Relaxed point defects in Na3VO4 (P-1)

Each is one defect in a periodic cell, named by the atoms that it adds and removes. Nearby atoms may have rearranged, and its site needn't be the most stable one. Unless it was free, the lattice is the bulk crystal's, which may come from another functional.

One interstitial He atom (HeNa6O8V2), relaxed in r2SCAN with the lattice free:
17
Lattice="0.4233 -5.8319 -0.1836 -5.3142 -11.3235 -0.1617 0.9614 -10.1359 -6.3331" pbc="T T T"
Na -3.728 -20.187 -6.169
O -0.169 -13.662 -5.883
V -2.723 -17.561 -5.302
O -1.144 -16.916 -5.34
O -3.415 -22.184 -4.921
Na -1.57 -14.819 -4.53
O -2.789 -18.982 -4.318
Na 0.038 -12.27 -3.921
Na -4.121 -14.989 -2.777
He -4.062 -17.857 -2.518
O -1.045 -8.326 -2.304
Na -2.312 -12.508 -2.019
O -0.584 -5.145 -1.711
O -2.815 -10.328 -1.358
V -1.22 -9.742 -1.318
O -3.771 -13.685 -0.714
Na -0.18 -7.121 -0.462
